Relaxed structures from a DFT study of these cases:
- an inhibitor layer of aniline (bound by aniline → C6H6N* + ½ H2) on bare WC(0001), ending in W
- a full inhibitor layer of aniline (bound by aniline → C6H6N* + ½ H2) on bare WC(0001), ending in W

They can include metastable forms and reference structures, such as a clean host or a free molecule. Learned potentials proposed many of the starting structures, and made any amorphous part.

A slab (C48H12N2W48), relaxed in r2SCAN+rVV10 with the first 36 atoms held:
110
Lattice="10.0706 0 0 -5.0353 8.7213 0 0 0 27.5" pbc="T T F"
W 0 0 6
W 5.035 0 6
W 2.518 1.454 6
W 7.553 1.454 6
W 0 2.907 6
W 5.035 2.907 6
W -2.518 4.361 6
W 2.518 4.361 6
W 0 5.814 6
W 5.035 5.814 6
W -2.518 7.268 6
W 2.518 7.268 6
C 1.679 0 7.416
C 6.714 0 7.416
C -0.839 1.454 7.416
C 4.196 1.454 7.416
C 1.679 2.907 7.416
C 6.714 2.907 7.416
C -0.839 4.361 7.416
C 4.196 4.361 7.416
C -3.357 5.814 7.416
C 1.679 5.814 7.416
C -0.839 7.268 7.416
C 4.196 7.268 7.416
W 0 0 8.833
W 5.035 0 8.833
W 2.518 1.454 8.833
W 7.553 1.454 8.833
W 0 2.907 8.833
W 5.035 2.907 8.833
W -2.518 4.361 8.833
W 2.518 4.361 8.833
W 0 5.814 8.833
W 5.035 5.814 8.833
W -2.518 7.268 8.833
W 2.518 7.268 8.833
C 9.231 1.449 10.246
C 1.684 2.909 10.25
C -0.839 7.268 10.247
C 1.677 0 10.251
C 4.198 1.457 10.253
C 6.711 2.913 10.254
C -0.843 4.366 10.251
C 4.199 4.362 10.256
C 1.684 5.819 10.258
C 6.711 5.813 10.254
C 4.192 7.266 10.259
C 1.679 8.715 10.257
W -0.003 2.902 11.646
W 10.063 0 11.67
W 2.525 1.449 11.662
W 7.551 1.454 11.659
W 5.035 2.912 11.674
W 2.526 4.367 11.666
W 7.547 4.369 11.677
W 0.002 5.82 11.663
W 5.033 5.812 11.676
W -2.516 7.265 11.664
W 2.518 7.265 11.694
W -0.002 8.719 11.662
C 9.222 1.449 13.096
C 4.201 1.452 13.119
C 1.694 2.901 13.063
C 6.717 2.927 13.101
C 4.204 4.347 13.116
C -0.862 4.366 13.078
C -3.348 5.81 13.113
C 1.679 5.825 13.144
C -0.838 7.263 13.089
C 4.187 7.269 13.136
C -3.369 8.709 13.094
C 1.666 8.702 13.099
W 2.509 1.428 14.442
W 7.489 1.449 14.431
W 0.043 2.938 14.414
W -2.54 7.28 14.436
W 5.059 2.924 14.534
W 2.531 4.327 14.487
W -0.016 5.805 14.486
W 5.064 5.821 14.455
W -0.044 8.72 14.489
W 5.039 8.701 14.454
W -2.475 4.381 14.553
W 2.541 7.284 14.635
C 6.666 0.161 15.973
C -0.687 4.284 16.034
C 1.48 2.932 16.216
C 6.742 2.59 16.357
C 7.503 1.31 16.472
H 1.939 1.966 16.546
C -0.018 2.96 16.451
C 2.253 4.121 16.637
C 1.513 5.332 16.618
C 0.065 5.466 16.588
C 5.331 0.101 16.668
H 7.285 3.47 16.738
C 5.306 2.587 16.777
N 2.319 6.496 16.839
C 4.789 1.315 17.166
H 3.227 6.259 17.224
H -0.013 7.924 17.194
H 8.231 1.146 17.258
H -0.421 2.408 17.291
H 3.136 4.041 17.26
H -0.417 6.145 17.284
H 5.002 3.432 17.391
H 1.871 7.206 17.407
H 3.217 0.401 18.075
N 3.768 1.246 18.065
H 3.256 2.089 18.264
